Relaxed structures from a DFT study of gaseous TaH2F; name: fluorodihydridotantalum

They can include metastable forms and fragments. An ion may have rearranged or come apart. Learned potentials proposed many of the starting structures.

The neutral form of TaH2F (1 F, 2 H and 1 Ta atoms, triplet), relaxed in ωB97X-D3(BJ):
4
pbc="F F F"
Ta 0.004 0.004 0.002
H 0.36 -1.75 0.085
H -1.631 0.466 -0.568
F 1.267 1.28 0.48

The cation of TaH2F (1 F, 2 H and 1 Ta atoms, charge +1, doublet), relaxed in ωB97X-D3(BJ):
4
pbc="F F F"
Ta 0.138 -0.056 -0.441
H 0.286 -1.568 0.392
H -1.509 0.478 -0.43
F 1.085 1.146 0.479

The anion of TaH2F (1 F, 2 H and 1 Ta atoms, charge -1, quartet), relaxed in ωB97X-D3(BJ):
4
pbc="F F F"
Ta -0.117 0.015 0.378
H 0.336 -1.719 -0.046
H -1.547 0.398 -0.715
F 1.327 1.306 0.383
